Relaxed structures: P6/mmm BaAg5(10-10) on Fm-3m YSb(100)

3 cells of BaAg5(10-10) on 4 of YSb(100), with [0001] along [011]; the film is strained by +0.2% and −3.6% in the plane and +2.6% along its normal. The learned potential PET-MAD placed the film on the substrate, for up to three pairs of terminations. DFT then relaxed up to 6 Å on each side of the interface, with the rest of the substrate held and the rest of the film rigid, and the same atoms of each slab alone.

The strained slab of P6/mmm BaAg5(10-10) alone (45 Ag and 9 Ba atoms), relaxed in r2SCAN+rVV10:
54
Lattice="4.3787 0 0 0 17.5147 0 0 0 26.88" pbc="T T F"
Ag 2.309 5.049 6.612
Ag 2.309 10.887 6.612
Ag 2.31 16.725 6.611
Ag 0.12 0.632 7.421
Ag 0.12 3.627 7.421
Ag 0.12 6.471 7.421
Ag 0.12 9.465 7.421
Ag 0.12 12.309 7.42
Ag 0.12 15.302 7.42
Ag 2.31 2.129 8.056
Ag 2.31 7.968 8.057
Ag 2.31 13.805 8.058
Ag 0.121 2.129 9.896
Ba 2.31 5.047 9.876
Ag 0.121 7.968 9.896
Ba 2.308 10.886 9.876
Ag 0.121 13.806 9.896
Ba 2.311 16.724 9.876
Ag 2.311 2.128 11.613
Ag 2.311 7.967 11.613
Ag 2.311 13.805 11.613
Ag 0.122 0.669 12.475
Ag 0.122 3.588 12.475
Ag 0.122 6.507 12.475
Ag 0.122 9.426 12.475
Ag 0.122 12.345 12.475
Ag 0.122 15.264 12.475
Ag 2.311 5.048 13.338
Ag 2.311 10.886 13.338
Ag 2.311 16.724 13.338
Ba 2.311 2.128 15.062
Ag 0.122 5.048 15.062
Ba 2.311 7.967 15.062
Ag 0.122 10.886 15.062
Ba 2.311 13.805 15.062
Ag 0.122 16.724 15.062
Ag 2.31 5.048 16.794
Ag 2.31 10.886 16.794
Ag 2.31 16.724 16.794
Ag 0.12 0.649 17.637
Ag 0.12 3.607 17.641
Ag 0.12 6.487 17.637
Ag 0.12 9.445 17.641
Ag 0.12 12.326 17.637
Ag 0.12 15.284 17.641
Ag 2.309 2.13 18.428
Ag 2.309 7.968 18.428
Ag 2.309 13.806 18.428
Ag 0.119 2.125 20.134
Ag 0.119 7.963 20.134
Ag 0.119 13.801 20.134
Ba 2.316 5.045 20.263
Ba 2.316 10.883 20.263
Ba 2.316 16.721 20.263

The interface (45 Ag, 9 Ba, 16 Sb and 16 Y atoms), relaxed in r2SCAN+rVV10:
86
Lattice="4.3787 0 0 0 17.5147 0 0 0 40.32" pbc="T T F"
Sb 4.376 0.008 7.227
Sb 4.376 4.386 7.227
Sb 4.376 8.765 7.227
Sb 4.376 13.144 7.227
Y 2.186 2.198 7.476
Y 2.186 6.577 7.476
Y 2.186 10.955 7.476
Y 2.186 15.334 7.476
Y 0.001 0.006 10.386
Y 0.001 4.385 10.386
Y 0.001 8.764 10.386
Y 0.001 13.142 10.386
Sb 2.188 2.196 10.466
Sb 2.188 6.575 10.466
Sb 2.188 10.953 10.466
Sb 2.188 15.332 10.466
Sb 4.375 0.008 13.337
Y 2.185 2.194 13.519
Sb 4.374 4.382 13.505
Sb 4.374 13.149 13.505
Y 2.185 15.336 13.519
Y 2.183 6.582 13.584
Sb 4.372 8.765 13.573
Y 2.183 10.949 13.585
Y 4.376 0.009 16.175
Y 4.376 4.234 16.471
Y 4.375 13.3 16.469
Y 4.364 8.767 16.626
Sb 2.186 2.057 16.827
Sb 2.176 6.493 16.827
Sb 2.176 11.041 16.827
Sb 2.186 15.476 16.826
Ag 2.135 8.771 19.218
Ag 2.124 3.088 19.468
Ag 2.126 14.453 19.469
Ba 4.312 0.012 19.559
Ba 4.33 5.952 19.686
Ba 4.334 11.587 19.686
Ag 4.319 8.77 21.092
Ag 4.317 2.943 21.213
Ag 4.318 14.595 21.214
Ag 2.128 1.464 22.026
Ag 2.128 16.075 22.026
Ag 2.129 4.405 22.075
Ag 2.131 7.354 22.102
Ag 2.131 10.185 22.101
Ag 2.13 13.134 22.076
Ag 4.317 0.012 22.95
Ag 4.318 5.869 23.001
Ag 4.318 11.669 23
Ag 2.127 0.012 24.681
Ba 4.317 2.931 24.681
Ag 2.127 5.85 24.681
Ba 4.317 8.769 24.681
Ag 2.127 11.688 24.681
Ba 4.317 14.607 24.681
Ag 4.317 0.012 26.405
Ag 4.317 5.85 26.405
Ag 4.317 11.688 26.405
Ag 2.127 1.471 27.268
Ag 2.127 4.39 27.268
Ag 2.127 7.309 27.268
Ag 2.127 10.229 27.268
Ag 2.127 13.148 27.268
Ag 2.127 16.067 27.268
Ag 4.317 2.931 28.13
Ag 4.317 8.769 28.13
Ag 4.317 14.607 28.13
Ba 4.311 0.011 29.843
Ag 2.126 2.931 29.836
Ba 4.311 5.849 29.843
Ag 2.126 8.77 29.836
Ba 4.311 11.688 29.843
Ag 2.126 14.608 29.836
Ag 4.311 2.933 31.657
Ag 4.311 8.771 31.657
Ag 4.311 14.609 31.657
Ag 2.125 1.437 32.307
Ag 2.123 4.427 32.308
Ag 2.125 7.275 32.307
Ag 2.123 10.265 32.308
Ag 2.125 13.113 32.307
Ag 2.123 16.103 32.308
Ag 4.311 0.013 33.124
Ag 4.311 5.851 33.124
Ag 4.311 11.69 33.124

The strained slab of P6/mmm BaAg5(10-10) alone (45 Ag and 9 Ba atoms), relaxed in r2SCAN+rVV10:
54
Lattice="4.3787 0 0 0 17.5147 0 0 0 26.88" pbc="T T F"
Ba 4.32 0.009 6.591
Ba 4.32 5.847 6.591
Ba 4.32 11.685 6.591
Ag 2.129 2.928 6.715
Ag 2.129 8.767 6.715
Ag 2.129 14.605 6.715
Ag 4.318 2.929 8.425
Ag 4.318 8.767 8.425
Ag 4.318 14.605 8.425
Ag 2.128 1.448 9.204
Ag 2.128 4.41 9.203
Ag 2.128 7.286 9.204
Ag 2.128 10.248 9.203
Ag 2.128 13.124 9.204
Ag 2.128 16.087 9.203
Ag 4.318 0.01 10.079
Ag 4.318 5.848 10.079
Ag 4.318 11.686 10.079
Ag 2.129 0.01 11.819
Ba 4.319 2.929 11.819
Ag 2.129 5.848 11.819
Ba 4.319 8.767 11.819
Ag 2.129 11.686 11.819
Ba 4.319 14.605 11.819
Ag 4.319 0.01 13.544
Ag 4.319 5.848 13.544
Ag 4.319 11.686 13.544
Ag 2.129 1.469 14.406
Ag 2.129 4.388 14.406
Ag 2.129 7.308 14.406
Ag 2.129 10.227 14.406
Ag 2.129 13.146 14.406
Ag 2.129 16.065 14.406
Ag 4.319 2.929 15.269
Ag 4.319 8.767 15.269
Ag 4.319 14.605 15.269
Ba 4.313 0.009 16.982
Ag 2.127 2.929 16.974
Ba 4.313 5.848 16.982
Ag 2.127 8.768 16.974
Ba 4.313 11.686 16.982
Ag 2.127 14.606 16.974
Ag 4.313 2.931 18.796
Ag 4.313 8.769 18.796
Ag 4.313 14.607 18.796
Ag 2.127 1.435 19.445
Ag 2.125 4.425 19.446
Ag 2.127 7.273 19.445
Ag 2.125 10.263 19.446
Ag 2.127 13.111 19.445
Ag 2.125 16.102 19.446
Ag 4.313 0.011 20.262
Ag 4.313 5.849 20.262
Ag 4.313 11.688 20.262
